Relaxed structures: Pnnm CrB4(100) on Pnma PdGe(101)

6 cells of CrB4(100) on 3 of PdGe(101), with [001] along [10-1]; the film is strained by +0.1% and −3.2% in the plane and +0.7% along its normal. The learned potential PET-MAD placed the film on the substrate, for up to three pairs of terminations. DFT then relaxed up to 6 Å on each side of the interface, with the rest of the substrate held and the rest of the film rigid, and the same atoms of each slab alone.

The interface (120 B, 30 Cr, 36 Ge and 36 Pd atoms), relaxed in r2SCAN+rVV10:
222
Lattice="0 8.5411 0 -10.5551 0 0 0 0 38.4" pbc="T T F"
Ge -7.918 1.617 7.519
Ge -4.4 1.617 7.519
Ge -0.882 1.617 7.519
Pd -7.916 4.086 7.639
Pd -4.398 4.086 7.639
Pd -0.88 4.086 7.639
Pd -9.682 8.366 7.658
Pd -6.163 8.366 7.658
Pd -2.645 8.366 7.658
Ge -7.918 6.556 8.148
Ge -4.4 6.556 8.148
Ge -0.882 6.556 8.148
Ge -9.675 4.451 9.251
Ge -6.157 4.451 9.251
Ge -2.639 4.451 9.251
Ge -9.671 0.856 9.866
Ge -6.153 0.856 9.866
Ge -2.634 0.856 9.866
Pd -7.911 2.615 10.117
Pd -4.393 2.615 10.117
Pd -0.875 2.615 10.117
Pd -9.678 6.872 10.139
Pd -6.159 6.872 10.139
Pd -2.641 6.872 10.139
Pd -7.917 0.154 11.708
Pd -4.399 0.154 11.708
Pd -0.88 0.154 11.708
Pd -9.675 4.383 11.749
Pd -6.156 4.383 11.749
Pd -2.638 4.383 11.749
Ge -7.918 6.21 11.89
Ge -4.399 6.21 11.89
Ge -0.881 6.21 11.89
Ge -7.916 2.639 12.564
Ge -4.398 2.639 12.564
Ge -0.88 2.639 12.564
Ge -9.675 0.497 13.491
Ge -6.157 0.497 13.491
Ge -2.639 0.497 13.491
Ge -9.64 5.488 14.209
Ge -6.152 5.473 14.211
Ge -2.616 5.488 14.218
Pd -4.441 7.252 14.246
Pd -6.171 3.001 14.33
Pd -2.568 2.986 14.31
Pd -0.852 7.278 14.253
Pd -9.719 3.014 14.357
Pd -7.864 7.297 14.435
Pd -2.751 0.286 15.864
Pd -9.753 0.656 15.912
Pd -4.331 4.784 15.876
Pd -6.115 0.592 16.022
Ge -4.329 2.352 16.017
Pd -7.984 4.817 16.028
Pd -0.866 4.824 16.017
Ge -7.855 2.382 16.174
Ge -1.023 2.318 16.328
Ge -0.904 7.333 16.691
Ge -7.144 7.074 16.941
Pd -2.92 1.788 18.029
Ge -3.012 4.573 18.041
Pd -9.329 7.428 17.962
Ge -3.505 7.612 17.997
Ge -9.444 4.809 18.104
Ge -5.499 5.437 18.092
Ge -9.207 1.686 18.212
Ge -5.362 1.781 18.45
Pd -0.9 3.405 18.683
Pd -6.954 3.553 18.825
Pd -1.304 6.314 18.896
Pd -6.888 0.018 18.965
Ge -1.333 0.349 19.222
Cr -3.944 0.404 20.131
Cr -9.239 3.253 20.149
Cr -3.937 3.282 20.08
Cr -3.933 6.143 20.06
Cr -9.287 0.35 20.188
Cr -9.187 6.175 20.186
B -5.827 3.286 20.944
B -5.828 0.411 20.982
B -0.535 3.266 20.973
B -5.82 6.121 21.001
B -0.518 6.112 21.022
B -7.518 3.277 21.117
B -2.237 3.268 21.142
B -2.218 6.117 21.119
B -7.53 0.397 21.151
B -2.247 0.418 21.243
B -0.518 0.418 21.18
B -7.52 6.111 21.22
B -4.886 1.853 21.326
B -4.873 4.7 21.303
B -4.885 7.532 21.312
B -10.14 1.854 21.413
B -10.145 4.685 21.367
B -10.15 7.515 21.446
B -8.461 1.845 21.636
B -3.203 1.857 21.636
B -3.19 4.701 21.611
B -8.473 4.683 21.667
B -8.473 7.534 21.715
B -3.204 7.526 21.66
Cr -6.559 1.846 22.497
Cr -1.288 1.86 22.538
Cr -6.554 4.699 22.515
Cr -1.284 4.692 22.517
Cr -6.556 7.533 22.534
Cr -1.29 7.525 22.562
B -4.629 1.852 23.245
B -4.629 4.692 23.248
B -9.917 1.852 23.291
B -9.902 4.69 23.259
B -9.906 7.533 23.299
B -4.63 7.536 23.261
B -8.25 1.846 23.535
B -2.98 4.697 23.53
B -2.981 1.853 23.551
B -8.244 4.689 23.556
B -8.242 7.54 23.574
B -2.985 7.533 23.554
B -5.604 0.427 23.759
B -0.339 0.423 23.79
B -5.606 3.268 23.759
B -0.335 3.28 23.777
B -5.604 6.111 23.767
B -0.333 6.104 23.782
B -7.26 0.427 24.101
B -1.994 0.423 24.113
B -7.262 3.267 24.096
B -1.992 3.279 24.103
B -7.258 6.113 24.112
B -1.992 6.109 24.108
Cr -9.208 0.421 24.863
Cr -3.931 0.421 24.863
Cr -9.208 3.268 24.863
Cr -3.931 3.268 24.863
Cr -9.208 6.115 24.863
Cr -3.931 6.115 24.863
B -5.882 0.422 25.622
B -0.604 0.422 25.622
B -5.882 3.269 25.622
B -0.604 3.269 25.622
B -5.882 6.116 25.622
B -0.604 6.116 25.622
B -7.535 0.428 25.965
B -2.257 0.428 25.965
B -7.535 3.275 25.965
B -2.257 3.275 25.965
B -7.535 6.122 25.965
B -2.257 6.122 25.965
B -10.174 1.852 26.132
B -4.896 1.852 26.132
B -10.174 4.699 26.132
B -4.896 4.699 26.132
B -10.174 7.546 26.132
B -4.896 7.546 26.132
B -8.52 1.844 26.475
B -3.242 1.844 26.475
B -8.52 4.691 26.475
B -3.242 4.691 26.475
B -8.52 7.538 26.475
B -3.242 7.538 26.475
Cr -6.569 1.848 27.229
Cr -1.291 1.848 27.229
Cr -6.569 4.695 27.229
Cr -1.291 4.695 27.229
Cr -6.569 7.542 27.229
Cr -1.291 7.542 27.229
B -9.901 1.847 27.96
B -4.623 1.847 27.96
B -9.901 4.694 27.96
B -4.623 4.694 27.96
B -9.901 7.541 27.96
B -4.623 7.541 27.96
B -8.234 1.849 28.333
B -2.957 1.849 28.333
B -8.234 4.696 28.333
B -2.957 4.696 28.333
B -8.234 7.543 28.333
B -2.957 7.543 28.333
B -5.607 0.425 28.483
B -0.329 0.425 28.483
B -5.607 3.272 28.483
B -0.329 3.272 28.483
B -5.607 6.119 28.483
B -0.329 6.119 28.483
B -7.241 0.424 28.871
B -1.963 0.424 28.871
B -7.241 3.271 28.871
B -1.963 3.271 28.871
B -7.241 6.119 28.871
B -1.963 6.119 28.871
Cr -9.221 0.421 29.654
Cr -3.944 0.421 29.654
Cr -9.221 3.268 29.654
Cr -3.944 3.268 29.654
Cr -9.221 6.115 29.654
Cr -3.944 6.115 29.654
B -5.921 0.426 30.359
B -0.643 0.426 30.359
B -5.921 3.273 30.359
B -0.643 3.273 30.359
B -5.921 6.12 30.359
B -0.643 6.12 30.359
B -10.289 1.848 30.638
B -5.011 1.848 30.638
B -10.289 4.695 30.638
B -5.011 4.695 30.638
B -10.289 7.542 30.638
B -5.011 7.542 30.638
B -7.52 0.425 30.826
B -2.243 0.425 30.826
B -7.52 3.272 30.826
B -2.243 3.272 30.826
B -7.52 6.119 30.826
B -2.243 6.119 30.826
B -8.434 1.848 30.912
B -3.156 1.848 30.912
B -8.434 4.695 30.912
B -3.156 4.695 30.912
B -8.434 7.542 30.912
B -3.156 7.542 30.912

The strained slab of Pnnm CrB4(100) alone (120 B and 30 Cr atoms), relaxed in r2SCAN+rVV10:
150
Lattice="0 8.5411 0 -10.5551 0 0 0 0 24" pbc="T T F"
Cr -9.175 0.447 6.622
Cr -3.897 0.447 6.622
Cr -9.175 3.294 6.622
Cr -3.897 3.294 6.622
Cr -9.175 6.141 6.622
Cr -3.897 6.141 6.622
B -5.825 0.447 7.435
B -0.548 0.447 7.435
B -5.825 3.294 7.435
B -0.548 3.294 7.435
B -5.825 6.141 7.435
B -0.548 6.141 7.435
B -7.5 0.447 7.64
B -2.222 0.447 7.64
B -7.5 3.294 7.64
B -2.222 3.294 7.64
B -7.5 6.141 7.64
B -2.222 6.141 7.64
B -10.169 1.87 7.716
B -4.892 1.871 7.716
B -10.169 4.717 7.716
B -4.892 4.718 7.716
B -10.169 7.564 7.716
B -4.892 7.564 7.716
B -8.476 1.87 8.145
B -3.198 1.871 8.145
B -8.476 4.717 8.145
B -3.198 4.718 8.145
B -8.476 7.564 8.145
B -3.198 7.564 8.145
Cr -6.53 1.87 8.997
Cr -1.252 1.87 8.997
Cr -6.53 4.717 8.997
Cr -1.252 4.717 8.997
Cr -6.53 7.564 8.997
Cr -1.252 7.564 8.997
B -9.872 1.87 9.721
B -4.595 1.87 9.721
B -9.872 4.717 9.721
B -4.595 4.717 9.721
B -9.872 7.564 9.721
B -4.595 7.564 9.721
B -8.224 1.871 10.012
B -2.947 1.871 10.012
B -8.224 4.718 10.012
B -2.947 4.718 10.012
B -8.224 7.565 10.012
B -2.947 7.565 10.012
B -5.57 0.447 10.222
B -0.292 0.447 10.222
B -5.57 3.294 10.222
B -0.292 3.294 10.222
B -5.57 6.141 10.222
B -0.292 6.141 10.222
B -7.232 0.447 10.571
B -1.954 0.447 10.571
B -7.232 3.294 10.571
B -1.954 3.294 10.571
B -7.232 6.141 10.571
B -1.954 6.141 10.572
Cr -9.177 0.446 11.329
Cr -3.9 0.446 11.329
Cr -9.177 3.292 11.329
Cr -3.9 3.292 11.329
Cr -9.177 6.139 11.329
Cr -3.9 6.139 11.329
B -5.851 0.446 12.087
B -0.573 0.446 12.087
B -5.851 3.293 12.087
B -0.573 3.293 12.087
B -5.851 6.14 12.087
B -0.573 6.14 12.087
B -7.503 0.452 12.431
B -2.226 0.452 12.431
B -7.503 3.299 12.431
B -2.226 3.299 12.431
B -7.503 6.146 12.431
B -2.226 6.146 12.431
B -10.143 1.876 12.597
B -4.865 1.876 12.597
B -10.143 4.723 12.597
B -4.865 4.723 12.597
B -10.143 7.57 12.597
B -4.865 7.57 12.597
B -8.489 1.868 12.941
B -3.211 1.868 12.941
B -8.489 4.715 12.941
B -3.211 4.715 12.941
B -8.489 7.562 12.941
B -3.211 7.562 12.941
Cr -6.537 1.872 13.694
Cr -1.26 1.872 13.694
Cr -6.537 4.719 13.694
Cr -1.26 4.719 13.694
Cr -6.537 7.566 13.694
Cr -1.26 7.566 13.694
B -9.87 1.871 14.426
B -4.592 1.871 14.426
B -9.87 4.718 14.426
B -4.592 4.718 14.426
B -9.87 7.565 14.426
B -4.592 7.565 14.426
B -8.203 1.873 14.799
B -2.925 1.873 14.799
B -8.203 4.72 14.799
B -2.925 4.72 14.799
B -8.203 7.567 14.799
B -2.925 7.567 14.799
B -5.576 0.449 14.948
B -0.298 0.449 14.948
B -5.576 3.296 14.948
B -0.298 3.296 14.948
B -5.576 6.143 14.948
B -0.298 6.143 14.948
B -7.209 0.449 15.337
B -1.932 0.449 15.337
B -7.209 3.296 15.337
B -1.932 3.296 15.337
B -7.209 6.143 15.337
B -1.932 6.143 15.337
Cr -9.19 0.445 16.12
Cr -3.913 0.445 16.12
Cr -9.19 3.292 16.12
Cr -3.913 3.292 16.12
Cr -9.19 6.139 16.12
Cr -3.913 6.139 16.12
B -5.89 0.45 16.825
B -0.612 0.45 16.825
B -5.89 3.297 16.825
B -0.612 3.297 16.825
B -5.89 6.144 16.825
B -0.612 6.144 16.825
B -10.258 1.872 17.104
B -4.98 1.872 17.104
B -10.258 4.719 17.104
B -4.98 4.719 17.104
B -10.258 7.566 17.104
B -4.98 7.566 17.104
B -7.489 0.449 17.292
B -2.212 0.449 17.292
B -7.489 3.296 17.292
B -2.212 3.296 17.292
B -7.489 6.143 17.292
B -2.212 6.143 17.292
B -8.403 1.872 17.378
B -3.125 1.872 17.378
B -8.403 4.719 17.378
B -3.125 4.719 17.378
B -8.403 7.566 17.378
B -3.125 7.566 17.378

The interface (120 B, 30 Cr, 36 Ge and 36 Pd atoms), relaxed in r2SCAN+rVV10:
222
Lattice="0 8.5411 0 -10.5551 0 0 0 0 38.4" pbc="T T F"
Ge -9.681 4.496 7.333
Ge -6.163 4.496 7.333
Ge -2.644 4.496 7.333
Ge -9.673 0.857 7.856
Ge -6.154 0.857 7.856
Ge -2.636 0.857 7.856
Pd -7.913 2.71 8.127
Pd -4.395 2.71 8.127
Pd -0.877 2.71 8.127
Pd -9.679 6.882 8.261
Pd -6.16 6.882 8.261
Pd -2.642 6.882 8.261
Pd -7.92 0.208 9.724
Pd -4.402 0.208 9.724
Pd -0.884 0.208 9.724
Pd -9.677 4.379 9.809
Pd -6.158 4.379 9.809
Pd -2.64 4.379 9.809
Ge -7.919 6.243 9.881
Ge -4.401 6.243 9.881
Ge -0.883 6.243 9.881
Ge -7.918 2.654 10.566
Ge -4.399 2.654 10.566
Ge -0.881 2.654 10.566
Ge -9.678 0.507 11.502
Ge -6.16 0.507 11.502
Ge -2.642 0.507 11.502
Ge -9.675 5.48 12.169
Ge -6.156 5.48 12.169
Ge -2.638 5.48 12.169
Pd -7.916 7.289 12.341
Pd -4.398 7.289 12.341
Pd -0.88 7.289 12.341
Pd -9.675 2.99 12.373
Pd -6.157 2.99 12.373
Pd -2.639 2.99 12.373
Pd -9.644 0.547 13.978
Pd -6.181 0.465 14.002
Pd -2.64 0.46 13.965
Pd -7.86 4.838 13.975
Pd -0.912 4.826 13.973
Pd -4.409 4.87 13.957
Ge -4.42 2.281 14.062
Ge -0.891 2.341 14.174
Ge -7.866 2.354 14.216
Ge -0.883 7.301 14.82
Ge -7.902 7.313 14.881
Ge -4.412 7.292 14.887
Ge -9.663 5.201 15.711
Ge -6.2 5.202 16.032
Ge -2.649 5.194 15.973
Ge -2.575 1.598 16.286
Pd -4.439 3.369 16.26
Ge -9.694 1.682 16.383
Pd -7.88 3.403 16.582
Pd -0.933 3.465 16.556
Pd -9.731 7.718 16.58
Ge -6.201 1.564 16.655
Pd -2.6 7.64 16.664
Pd -6.124 7.653 16.721
Pd -0.807 1.143 18.145
Pd -4.216 1.242 18.14
Pd -9.713 4.907 18.122
Pd -8.207 0.991 18.262
Ge -4.469 4.307 18.434
Ge -4.277 7.202 18.456
Pd -6.9 5.414 18.635
Ge -0.736 7.277 18.606
Pd -2.177 5.382 18.882
Ge -8.509 7.197 18.865
Ge -7.859 3.211 19.246
Ge -2.26 2.835 19.282
Cr -10.145 2.784 20.234
Cr -10.084 0.087 20.341
Cr -4.802 2.831 20.331
Cr -4.763 5.734 20.337
Cr -4.772 0.11 20.372
Cr -10.078 5.754 20.358
B -6.675 5.723 21.104
B -1.402 0.039 21.241
B -6.685 2.91 21.206
B -1.402 5.719 21.15
B -6.65 0.038 21.265
B -1.392 2.881 21.269
B -8.37 0.039 21.371
B -3.124 0.041 21.431
B -8.397 2.902 21.357
B -3.099 2.872 21.4
B -8.392 5.743 21.418
B -3.09 5.731 21.363
B -5.757 1.48 21.531
B -5.723 4.312 21.543
B -0.456 4.305 21.532
B -5.736 7.151 21.489
B -0.462 7.161 21.549
B -0.457 1.455 21.586
B -9.329 1.472 21.82
B -9.35 4.317 21.846
B -4.048 4.305 21.842
B -4.078 1.47 21.906
B -9.349 7.171 21.878
B -4.071 7.151 21.878
Cr -7.425 1.472 22.697
Cr -2.14 1.453 22.725
Cr -7.422 4.319 22.697
Cr -2.134 4.306 22.721
Cr -7.416 7.158 22.683
Cr -2.14 7.154 22.698
B -5.489 4.314 23.449
B -0.204 4.307 23.446
B -5.479 7.15 23.435
B -0.203 7.155 23.446
B -5.485 1.475 23.452
B -0.218 1.464 23.472
B -9.115 1.467 23.731
B -9.107 4.312 23.746
B -3.832 4.312 23.735
B -9.104 7.164 23.748
B -3.832 7.152 23.741
B -3.836 1.466 23.756
B -6.462 0.042 23.944
B -6.461 5.739 23.947
B -1.19 0.03 23.963
B -6.468 2.893 23.955
B -1.19 2.893 23.967
B -1.183 5.733 23.953
B -8.118 0.046 24.29
B -2.844 0.035 24.3
B -8.123 2.89 24.287
B -2.845 2.891 24.299
B -8.117 5.739 24.29
B -2.841 5.732 24.292
Cr -10.066 0.04 25.047
Cr -4.788 0.04 25.047
Cr -10.066 2.887 25.047
Cr -4.788 2.887 25.047
Cr -10.066 5.734 25.047
Cr -4.788 5.734 25.047
B -6.739 0.04 25.806
B -1.462 0.04 25.806
B -6.739 2.887 25.806
B -1.462 2.887 25.806
B -6.739 5.734 25.806
B -1.462 5.734 25.806
B -8.392 0.046 26.149
B -3.115 0.046 26.149
B -8.392 2.893 26.149
B -3.115 2.893 26.149
B -8.392 5.74 26.149
B -3.115 5.74 26.149
B -5.754 1.47 26.316
B -0.476 1.47 26.316
B -5.754 4.317 26.316
B -0.476 4.317 26.316
B -5.754 7.165 26.316
B -0.476 7.165 26.316
B -9.377 1.462 26.659
B -4.1 1.462 26.659
B -9.377 4.309 26.659
B -4.1 4.309 26.659
B -9.377 7.156 26.659
B -4.1 7.156 26.659
Cr -7.426 1.466 27.413
Cr -2.148 1.466 27.413
Cr -7.426 4.313 27.413
Cr -2.148 4.313 27.413
Cr -7.426 7.16 27.413
Cr -2.148 7.16 27.413
B -5.481 1.465 28.144
B -0.203 1.465 28.144
B -5.481 4.312 28.144
B -0.203 4.312 28.144
B -5.481 7.159 28.144
B -0.203 7.159 28.144
B -9.091 1.467 28.517
B -3.814 1.467 28.517
B -9.091 4.314 28.517
B -3.814 4.314 28.517
B -9.091 7.161 28.517
B -3.814 7.161 28.517
B -6.464 0.043 28.667
B -1.187 0.043 28.667
B -6.464 2.89 28.667
B -1.187 2.89 28.667
B -6.464 5.737 28.667
B -1.187 5.737 28.667
B -8.098 0.043 29.055
B -2.821 0.043 29.055
B -8.098 2.89 29.055
B -2.821 2.89 29.055
B -8.098 5.737 29.055
B -2.821 5.737 29.055
Cr -10.079 0.039 29.838
Cr -4.801 0.039 29.838
Cr -10.079 2.886 29.838
Cr -4.801 2.886 29.838
Cr -10.079 5.733 29.838
Cr -4.801 5.733 29.838
B -6.778 0.044 30.543
B -1.501 0.044 30.543
B -6.778 2.891 30.543
B -1.501 2.891 30.543
B -6.778 5.738 30.543
B -1.501 5.738 30.543
B -5.869 1.466 30.822
B -0.591 1.466 30.822
B -5.869 4.313 30.822
B -0.591 4.313 30.822
B -5.869 7.16 30.822
B -0.591 7.16 30.822
B -8.378 0.043 31.01
B -3.1 0.043 31.01
B -8.378 2.89 31.01
B -3.1 2.89 31.01
B -8.378 5.737 31.01
B -3.1 5.737 31.01
B -9.291 1.466 31.096
B -4.014 1.466 31.096
B -9.291 4.313 31.096
B -4.014 4.313 31.096
B -9.291 7.16 31.096
B -4.014 7.16 31.096

The interface (120 B, 30 Cr, 36 Ge and 36 Pd atoms), relaxed in r2SCAN+rVV10:
222
Lattice="0 8.5411 0 -10.5551 0 0 0 0 38.4" pbc="T T F"
Ge -9.681 4.496 7.111
Ge -6.163 4.496 7.111
Ge -2.644 4.496 7.111
Ge -9.673 0.857 7.634
Ge -6.154 0.857 7.634
Ge -2.636 0.857 7.634
Pd -7.913 2.71 7.905
Pd -4.395 2.71 7.905
Pd -0.877 2.71 7.905
Pd -9.679 6.882 8.039
Pd -6.16 6.882 8.039
Pd -2.642 6.882 8.039
Pd -7.92 0.208 9.502
Pd -4.402 0.208 9.502
Pd -0.884 0.208 9.502
Pd -9.677 4.379 9.587
Pd -6.158 4.379 9.587
Pd -2.64 4.379 9.587
Ge -7.919 6.243 9.659
Ge -4.401 6.243 9.659
Ge -0.883 6.243 9.659
Ge -7.918 2.654 10.344
Ge -4.399 2.654 10.344
Ge -0.881 2.654 10.344
Ge -9.678 0.507 11.28
Ge -6.16 0.507 11.28
Ge -2.642 0.507 11.28
Ge -9.675 5.48 11.947
Ge -6.156 5.48 11.947
Ge -2.638 5.48 11.947
Pd -7.916 7.289 12.119
Pd -4.398 7.289 12.119
Pd -0.88 7.289 12.119
Pd -9.675 2.99 12.151
Pd -6.157 2.99 12.151
Pd -2.639 2.99 12.151
Pd -7.921 4.797 13.729
Pd -4.432 4.81 13.731
Pd -0.836 4.811 13.734
Pd -9.664 0.503 13.771
Pd -6.172 0.491 13.768
Pd -2.629 0.49 13.759
Ge -4.417 2.291 13.917
Ge -7.92 2.316 14.041
Ge -0.844 2.309 13.956
Ge -7.969 7.294 14.611
Ge -4.445 7.315 14.623
Ge -0.769 7.298 14.626
Ge -2.624 5.133 15.442
Ge -6.224 5.166 15.534
Ge -9.592 5.192 15.588
Ge -2.603 1.641 16.125
Pd -4.504 3.387 16.196
Ge -6.176 1.542 16.262
Pd -0.701 3.406 16.252
Pd -2.584 7.674 16.315
Ge -9.592 1.495 16.352
Pd -6.287 7.603 16.422
Pd -7.939 3.359 16.474
Pd -9.588 7.595 16.572
Pd -2.731 5.296 17.85
Pd -0.917 0.901 17.993
Ge -4.373 7.258 17.996
Pd -6.081 5.107 18.051
Pd -9.51 5.176 18.15
Ge -1.026 7.003 18.28
Pd -7.24 0.898 18.424
Ge -3.843 3.16 18.484
Ge -1.316 3.393 18.616
Ge -7.714 6.982 18.702
Ge -7.85 3.347 19.027
Pd -3.314 0.77 19.203
B -5.496 0.784 19.731
B -10.318 0.791 19.834
B -5.363 3.687 19.81
B -5.313 6.439 19.763
B -10.19 3.643 19.854
B -10.261 6.516 19.871
B -4.559 2.189 20.293
B -4.547 7.887 20.257
B -9.533 2.171 20.39
B -9.59 5.095 20.423
B -4.452 5.098 20.391
B -9.535 7.95 20.426
Cr -6.565 2.208 20.842
Cr -1.128 2.159 20.761
Cr -6.515 5.062 20.83
Cr -1.161 5.073 20.801
Cr -6.579 7.917 20.837
Cr -1.109 7.948 20.754
B -3.21 7.909 21.618
B -3.211 2.207 21.659
B -3.217 5.061 21.66
B -8.469 2.198 21.808
B -8.466 5.07 21.774
B -8.475 7.917 21.811
B -2.223 0.787 22.043
B -4.868 2.225 22.013
B -2.23 3.631 22.027
B -2.226 6.494 22.022
B -4.871 7.895 21.993
B -10.118 2.213 22.056
B -10.144 5.067 22.089
B -4.88 5.054 22.073
B -10.123 7.91 22.071
B -7.501 0.787 22.168
B -7.503 3.636 22.175
B -7.504 6.488 22.161
B -5.844 0.787 22.506
B -0.563 0.79 22.509
B -5.848 3.631 22.515
B -0.579 3.632 22.488
B -5.847 6.491 22.504
B -0.577 6.495 22.505
Cr -9.168 0.795 23.345
Cr -3.883 0.784 23.254
Cr -9.16 3.645 23.328
Cr -3.88 3.631 23.288
Cr -9.161 6.479 23.337
Cr -3.88 6.491 23.279
B -7.208 0.791 24.047
B -1.933 0.788 24.003
B -7.205 3.639 24.043
B -1.93 3.633 24.001
B -7.205 6.484 24.042
B -1.928 6.488 23.998
B -5.553 0.79 24.369
B -0.291 0.79 24.382
B -5.549 3.635 24.381
B -0.29 3.634 24.375
B -5.55 6.487 24.375
B -0.29 6.487 24.38
B -2.911 2.211 24.54
B -2.909 5.061 24.537
B -2.911 7.906 24.538
B -8.192 2.218 24.575
B -8.191 5.06 24.572
B -8.192 7.905 24.576
B -9.844 2.213 24.893
B -4.567 2.213 24.893
B -9.844 5.06 24.893
B -4.567 5.06 24.893
B -9.844 7.907 24.893
B -4.567 7.907 24.893
Cr -6.516 2.213 25.648
Cr -1.238 2.213 25.648
Cr -6.516 5.06 25.648
Cr -1.238 5.06 25.648
Cr -6.516 7.907 25.648
Cr -1.238 7.907 25.648
B -8.467 2.213 26.407
B -3.189 2.213 26.407
B -8.467 5.06 26.407
B -3.189 5.06 26.407
B -8.467 7.907 26.407
B -3.189 7.907 26.407
B -10.12 2.22 26.751
B -4.842 2.22 26.751
B -10.12 5.066 26.751
B -4.842 5.066 26.751
B -10.12 7.914 26.751
B -4.842 7.914 26.751
B -7.47 0.79 26.909
B -2.193 0.79 26.909
B -7.47 3.637 26.909
B -2.193 3.637 26.909
B -7.47 6.484 26.909
B -2.193 6.484 26.909
B -5.828 0.794 27.279
B -0.55 0.794 27.279
B -5.828 3.641 27.279
B -0.55 3.641 27.279
B -5.828 6.488 27.279
B -0.55 6.488 27.279
Cr -9.152 0.792 27.971
Cr -3.874 0.792 27.971
Cr -9.152 3.639 27.971
Cr -3.874 3.639 27.971
Cr -9.152 6.486 27.971
Cr -3.874 6.486 27.971
B -7.177 0.792 28.776
B -1.9 0.792 28.776
B -7.177 3.639 28.776
B -1.9 3.639 28.776
B -7.177 6.486 28.776
B -1.9 6.486 28.776
B -5.507 0.793 29.223
B -0.23 0.793 29.223
B -8.167 2.216 29.246
B -2.889 2.216 29.246
B -5.507 3.64 29.223
B -0.23 3.64 29.223
B -8.167 5.063 29.246
B -2.889 5.063 29.246
B -5.507 6.487 29.223
B -0.23 6.487 29.223
B -8.167 7.91 29.246
B -2.889 7.91 29.246
B -9.823 2.217 29.623
B -4.545 2.217 29.623
B -9.823 5.064 29.623
B -4.545 5.064 29.623
B -9.823 7.911 29.623
B -4.545 7.911 29.623
Cr -6.538 2.215 30.468
Cr -1.26 2.215 30.468
Cr -6.538 5.062 30.468
Cr -1.26 5.062 30.468
Cr -6.538 7.909 30.468
Cr -1.26 7.909 30.468
B -8.629 2.214 30.974
B -3.351 2.214 30.974
B -8.629 5.061 30.974
B -3.351 5.061 30.974
B -8.629 7.908 30.974
B -3.351 7.908 30.974
B -7.787 0.792 31.315
B -2.509 0.792 31.315
B -7.787 3.639 31.315
B -2.509 3.639 31.315
B -7.787 6.486 31.315
B -2.509 6.486 31.315

The strained slab of Pnnm CrB4(100) alone (120 B and 30 Cr atoms), relaxed in r2SCAN+rVV10:
150
Lattice="0 8.5411 0 -10.5551 0 0 0 0 25.6" pbc="T T F"
B -10.435 0.752 7.178
B -5.158 0.752 7.178
B -10.435 3.599 7.178
B -5.158 3.599 7.178
B -10.435 6.446 7.178
B -5.158 6.446 7.178
B -9.632 2.176 7.489
B -4.355 2.176 7.489
B -9.632 5.023 7.489
B -4.355 5.023 7.489
B -9.632 7.87 7.489
B -4.355 7.87 7.489
Cr -6.418 2.175 8.001
Cr -1.14 2.175 8.001
Cr -6.418 5.023 8.001
Cr -1.14 5.022 8.001
Cr -6.418 7.87 8.001
Cr -1.14 7.87 8.001
B -8.425 2.176 8.844
B -3.148 2.176 8.844
B -8.425 5.023 8.844
B -3.148 5.023 8.844
B -8.425 7.87 8.844
B -3.148 7.87 8.844
B -10.082 2.176 9.21
B -4.804 2.176 9.21
B -10.082 5.023 9.21
B -4.804 5.023 9.21
B -10.082 7.87 9.21
B -4.804 7.87 9.21
B -7.472 0.752 9.254
B -2.195 0.752 9.254
B -7.472 3.599 9.254
B -2.195 3.599 9.254
B -7.472 6.446 9.254
B -2.195 6.446 9.253
B -5.813 0.752 9.678
B -0.535 0.752 9.678
B -5.813 3.599 9.678
B -0.535 3.599 9.678
B -5.812 6.446 9.678
B -0.535 6.446 9.678
Cr -9.12 0.752 10.452
Cr -3.842 0.752 10.452
Cr -9.12 3.599 10.452
Cr -3.842 3.599 10.452
Cr -9.12 6.446 10.452
Cr -3.842 6.446 10.452
B -7.166 0.752 11.178
B -1.889 0.752 11.178
B -7.166 3.599 11.178
B -1.889 3.599 11.178
B -7.166 6.446 11.178
B -1.889 6.446 11.178
B -5.519 0.752 11.534
B -0.241 0.752 11.534
B -5.519 3.599 11.534
B -0.241 3.599 11.534
B -5.519 6.446 11.534
B -0.241 6.446 11.534
B -8.15 2.176 11.712
B -2.873 2.176 11.712
B -8.15 5.023 11.712
B -2.873 5.023 11.712
B -8.15 7.87 11.712
B -2.873 7.87 11.712
B -9.806 2.175 12.045
B -4.529 2.175 12.045
B -9.806 5.022 12.045
B -4.529 5.022 12.045
B -9.806 7.869 12.045
B -4.529 7.869 12.045
Cr -6.478 2.175 12.8
Cr -1.2 2.175 12.8
Cr -6.478 5.022 12.8
Cr -1.2 5.022 12.8
Cr -6.478 7.869 12.8
Cr -1.2 7.869 12.8
B -8.429 2.176 13.559
B -3.151 2.176 13.559
B -8.429 5.023 13.559
B -3.151 5.023 13.559
B -8.429 7.87 13.559
B -3.151 7.87 13.559
B -10.082 2.182 13.903
B -4.804 2.182 13.903
B -10.082 5.029 13.903
B -4.804 5.029 13.903
B -10.082 7.876 13.903
B -4.804 7.876 13.903
B -7.432 0.753 14.06
B -2.155 0.753 14.06
B -7.432 3.6 14.06
B -2.155 3.6 14.06
B -7.432 6.447 14.06
B -2.155 6.447 14.06
B -5.79 0.756 14.431
B -0.512 0.756 14.431
B -5.79 3.603 14.431
B -0.512 3.603 14.431
B -5.79 6.45 14.431
B -0.512 6.45 14.431
Cr -9.113 0.755 15.123
Cr -3.836 0.755 15.123
Cr -9.113 3.602 15.123
Cr -3.836 3.602 15.123
Cr -9.113 6.449 15.123
Cr -3.836 6.449 15.123
B -7.139 0.755 15.928
B -1.862 0.755 15.928
B -7.139 3.602 15.928
B -1.862 3.602 15.928
B -7.139 6.449 15.928
B -1.862 6.449 15.928
B -5.469 0.756 16.375
B -0.191 0.756 16.375
B -8.129 2.179 16.398
B -2.851 2.179 16.398
B -5.469 3.603 16.375
B -0.191 3.603 16.375
B -8.129 5.026 16.398
B -2.851 5.026 16.398
B -5.469 6.45 16.375
B -0.191 6.45 16.375
B -8.129 7.873 16.398
B -2.851 7.873 16.398
B -9.784 2.179 16.775
B -4.507 2.179 16.775
B -9.784 5.027 16.775
B -4.507 5.027 16.775
B -9.784 7.873 16.775
B -4.507 7.873 16.775
Cr -6.5 2.177 17.619
Cr -1.222 2.177 17.619
Cr -6.5 5.024 17.619
Cr -1.222 5.024 17.619
Cr -6.5 7.871 17.619
Cr -1.222 7.871 17.619
B -8.591 2.176 18.126
B -3.313 2.176 18.126
B -8.591 5.024 18.126
B -3.313 5.024 18.126
B -8.591 7.871 18.126
B -3.313 7.871 18.126
B -7.748 0.754 18.467
B -2.471 0.754 18.467
B -7.748 3.601 18.467
B -2.471 3.601 18.467
B -7.748 6.449 18.467
B -2.471 6.449 18.467
